Relaxed point defects in Ca4Ir7As6 (Im-3m)

Each is one defect in a periodic cell, named by the atoms that it adds and removes. Nearby atoms may have rearranged, and its site needn't be the most stable one. Unless it was free, the lattice is the bulk crystal's, which may come from another functional.

One interstitial He atom (As6Ca4HeIr7), relaxed in r2SCAN with the lattice free:
18
Lattice="-4.211 -4.211 4.1845 4.1844 -4.211 -4.211 4.211 -4.1844 4.211" pbc="T T T"
As 5.709 -8.287 -0.117
Ir 0.162 -8.219 -0.05
Ir 4.238 -6.224 -0.143
Ir 2.158 -4.143 -0.143
Ca 1.875 -6.506 1.663
Ir 4.238 -8.313 1.946
Ir 0.069 -4.143 1.946
As 0.003 -8.378 2.577
He 2.972 -5.409 2.761
As 4.214 -9.777 4.002
Ir 2.158 -8.313 4.026
Ir 0.069 -6.223 4.026
As -1.396 -4.167 4.002
As 4.305 -6.857 4.094
As 0.095 -8.287 5.497
Ca 2.147 -10.425 6.14
Ca -2.044 -6.234 6.14
Ca 2.167 -6.214 6.146
